Relaxed structures: P21/m ZrS3(001) on Cmc21 Zn2PN3(100)

3 cells of ZrS3(001) on 2 of Zn2PN3(100), with [100] along [001]; the film is strained by −0.3% and −4.3% in the plane and +1.2% along its normal. The learned potential PET-MAD placed the film on the substrate, for up to three pairs of terminations. DFT then relaxed up to 6 Å on each side of the interface, with the rest of the substrate held and the rest of the film rigid, and the same atoms of each slab alone.

The interface (48 N, 16 P, 54 S, 32 Zn and 18 Zr atoms), relaxed in r2SCAN+rVV10:
168
Lattice="4.9199 0 0 0 10.8756 0 0 0 57.6" pbc="T T F"
N 1.987 1.644 7.011
N 4.447 3.795 7.012
N 1.987 7.082 7.011
N 4.447 9.233 7.012
Zn 0.092 1.952 7.097
Zn 2.554 3.486 7.1
Zn 0.092 7.389 7.097
Zn 2.554 8.924 7.1
N 4.109 0.652 8.38
P 2.394 0.882 8.362
P 4.854 4.558 8.362
N 1.65 4.788 8.382
N 4.109 6.09 8.38
P 2.394 6.32 8.362
P 4.854 9.996 8.362
N 1.65 10.226 8.382
N 1.997 1.648 9.74
N 4.457 3.79 9.739
N 1.997 7.086 9.74
N 4.457 9.228 9.739
Zn 0.005 1.855 9.963
Zn 2.465 3.583 9.962
Zn 0.005 7.293 9.963
Zn 2.465 9.021 9.962
Zn 2.457 0.866 11.512
Zn 4.915 4.571 11.512
Zn 2.457 6.304 11.512
Zn 4.915 10.009 11.512
N 4.45 1.066 11.716
N 1.99 4.371 11.716
N 4.45 6.504 11.716
N 1.99 9.809 11.716
P 4.857 1.851 13.06
N 1.639 2.075 13.06
N 4.099 3.363 13.06
P 2.397 3.587 13.06
P 4.857 7.289 13.06
N 1.639 7.513 13.06
N 4.099 8.8 13.06
P 2.397 9.025 13.06
N 4.45 1.066 14.404
N 1.99 4.371 14.404
N 4.45 6.504 14.404
N 1.99 9.809 14.404
Zn 2.459 0.866 14.594
Zn 4.919 4.572 14.594
Zn 2.459 6.303 14.594
Zn 4.919 10.01 14.594
Zn 4.919 1.853 16.181
Zn 2.459 3.584 16.181
Zn 4.919 7.291 16.181
Zn 2.459 9.022 16.181
N 1.99 1.653 16.371
N 4.45 3.785 16.371
N 1.99 7.09 16.371
N 4.45 9.223 16.371
N 4.099 0.644 17.715
P 2.397 0.868 17.715
P 4.857 4.57 17.715
N 1.639 4.794 17.715
N 4.099 6.082 17.715
P 2.397 6.306 17.715
P 4.857 10.008 17.715
N 1.639 10.232 17.715
N 1.985 1.654 19.06
N 4.445 3.782 19.059
N 1.987 7.093 19.06
N 4.446 9.221 19.06
Zn 4.916 1.853 19.257
Zn 2.456 3.581 19.251
Zn 4.917 7.295 19.253
Zn 2.457 9.021 19.252
Zn 2.449 0.86 20.828
Zn 4.911 4.578 20.817
Zn 2.453 6.304 20.825
Zn 4.912 10.016 20.826
N 4.439 1.075 21.025
N 1.983 4.362 21.019
N 4.446 6.521 21.026
N 1.983 9.798 21.018
P 4.834 1.831 22.408
N 1.625 2.062 22.384
N 4.082 3.362 22.391
P 2.369 3.588 22.397
P 4.836 7.295 22.403
N 1.63 7.52 22.403
N 4.091 8.82 22.393
P 2.379 9.053 22.405
N 4.431 1.055 23.748
N 1.954 4.36 23.736
Zn 0.046 4.656 23.698
Zn 2.515 6.224 23.73
N 4.422 6.522 23.744
N 1.976 9.848 23.73
Zn 2.5 0.846 23.803
Zn 0.042 10.056 23.788
S 1.962 1.823 26.3
S 0.076 9.166 26.334
S 4.919 5.416 26.535
S 2.065 5.605 26.515
S 4.834 1.898 26.626
S 2.132 9.107 26.63
Zr 1.026 0.064 28.056
Zr 1.081 3.675 28.067
Zr 0.987 7.33 28.082
S 3.488 0.066 29.038
S 3.519 3.687 29.039
S 3.466 7.319 29.045
S 1.045 1.875 29.956
S 1.033 5.498 29.952
S 1.017 9.136 29.963
Zr 3.491 1.877 30.93
Zr 3.491 5.502 30.93
Zr 3.491 9.127 30.93
S 2.459 0.078 32.497
S 4.519 0.056 32.499
S 2.459 3.703 32.497
S 4.519 3.681 32.499
S 2.459 7.328 32.497
S 4.519 7.306 32.499
S 0.936 1.866 35.559
S 3.797 1.884 35.573
S 0.936 5.492 35.559
S 3.797 5.509 35.573
S 0.936 9.117 35.559
S 3.797 9.134 35.573
Zr 4.832 0.062 37.135
Zr 4.832 3.687 37.135
Zr 4.832 7.312 37.135
S 2.373 0.064 38.1
S 2.373 3.689 38.1
S 2.373 7.314 38.1
S 4.835 1.875 39.017
S 4.835 5.501 39.017
S 4.835 9.126 39.017
Zr 2.376 1.877 39.984
Zr 2.376 5.502 39.984
Zr 2.376 9.127 39.984
S 1.344 0.078 41.552
S 3.404 0.056 41.554
S 1.344 3.703 41.552
S 3.404 3.681 41.554
S 1.344 7.328 41.552
S 3.404 7.306 41.554
S 2.682 1.884 44.628
S 4.741 1.866 44.614
S 2.682 5.509 44.628
S 4.741 5.492 44.614
S 2.682 9.134 44.628
S 4.741 9.117 44.614
Zr 3.717 0.062 46.19
Zr 3.717 3.687 46.19
Zr 3.717 7.312 46.19
S 1.258 0.06 47.165
S 1.258 3.685 47.165
S 1.258 7.311 47.165
S 3.718 1.874 48.062
S 3.718 5.499 48.062
S 3.718 9.124 48.062
Zr 1.259 1.874 49.043
Zr 1.259 5.5 49.043
Zr 1.259 9.125 49.043
S 0.22 0.066 50.606
S 2.28 0.055 50.622
S 0.22 3.692 50.606
S 2.28 3.68 50.622
S 0.22 7.317 50.606
S 2.28 7.305 50.622

The strained slab of P21/m ZrS3(001) alone (54 S and 18 Zr atoms), relaxed in r2SCAN+rVV10:
72
Lattice="4.9199 0 0 0 10.8756 0 0 0 38.4" pbc="T T F"
S 2.063 1.878 7.133
S 4.91 1.881 7.147
S 2.063 5.503 7.133
S 4.91 5.506 7.147
S 2.064 9.129 7.134
S 4.911 9.132 7.146
Zr 1.032 0.067 8.71
Zr 1.033 3.692 8.71
Zr 1.032 7.318 8.71
S 3.493 0.067 9.685
S 3.493 3.692 9.685
S 3.493 7.318 9.685
S 1.033 1.88 10.596
S 1.033 5.505 10.596
S 1.033 9.13 10.596
Zr 3.493 1.879 11.57
Zr 3.493 5.504 11.57
Zr 3.493 9.13 11.57
S 2.46 0.08 13.137
S 4.521 0.058 13.14
S 2.46 3.705 13.137
S 4.521 3.683 13.14
S 2.46 7.331 13.137
S 4.521 7.308 13.14
S 0.938 1.869 16.199
S 3.798 1.886 16.213
S 0.938 5.494 16.199
S 3.798 5.511 16.213
S 0.938 9.119 16.199
S 3.798 9.136 16.213
Zr 4.834 0.064 17.776
Zr 4.834 3.69 17.776
Zr 4.834 7.315 17.776
S 2.375 0.066 18.741
S 2.375 3.691 18.741
S 2.375 7.317 18.741
S 4.836 1.878 19.658
S 4.836 5.503 19.658
S 4.836 9.128 19.658
Zr 2.378 1.879 20.625
Zr 2.378 5.504 20.625
Zr 2.378 9.13 20.625
S 1.345 0.08 22.192
S 3.406 0.058 22.195
S 1.345 3.705 22.192
S 3.406 3.683 22.195
S 1.345 7.331 22.192
S 3.406 7.308 22.195
S 2.683 1.886 25.268
S 4.742 1.869 25.254
S 2.683 5.511 25.268
S 4.742 5.494 25.254
S 2.683 9.136 25.268
S 4.742 9.119 25.254
Zr 3.719 0.064 26.83
Zr 3.719 3.69 26.83
Zr 3.719 7.315 26.83
S 1.26 0.062 27.805
S 1.26 3.688 27.805
S 1.26 7.313 27.805
S 3.72 1.876 28.703
S 3.72 5.502 28.703
S 3.72 9.127 28.703
Zr 1.261 1.877 29.683
Zr 1.261 5.502 29.683
Zr 1.261 9.127 29.683
S 0.221 0.069 31.247
S 0.221 3.694 31.247
S 0.221 7.319 31.247
S 2.282 0.057 31.262
S 2.282 3.683 31.262
S 2.282 7.308 31.262
